Relaxed crystal structures

ScHf2NbCo8 (R3m), relaxed in r2SCAN:
{"group": "R3m", "cell": {"a": 4.849, "c": 23.739}, "sites": [["Sc", "3a", 0, 0, 0], ["Hf", "3a", 0, 0, 0.375], ["Hf", "3a", 0, 0, 0.5018], ["Nb", "3a", 0, 0, 0.876], ["Co", "3a", 0, 0, 0.1885], ["Co", "3a", 0, 0, 0.6885], ["Co", "9b", 0.1663, 0.8337, 0.7726], ["Co", "9b", 0.1674, 0.8326, 0.2709]]}

ScHf2NbCo8 (R3m), relaxed in PBEsol:
{"group": "R3m", "cell": {"a": 4.756, "c": 23.333}, "sites": [["Sc", "3a", 0, 0, 0], ["Hf", "3a", 0, 0, 0.374], ["Hf", "3a", 0, 0, 0.5007], ["Nb", "3a", 0, 0, 0.8768], ["Co", "3a", 0, 0, 0.1875], ["Co", "3a", 0, 0, 0.6875], ["Co", "9b", 0.1661, 0.8339, 0.7724], ["Co", "9b", 0.1685, 0.8315, 0.2698]]}

ScHf (P-3m1), no spin, relaxed in r2SCAN:
{"group": "P-3m1", "cell": {"a": 3.248, "c": 10.26}, "sites": [["Sc", "2d", "1/3", "2/3", 0.1322], ["Hf", "2d", "1/3", "2/3", 0.6194]]}
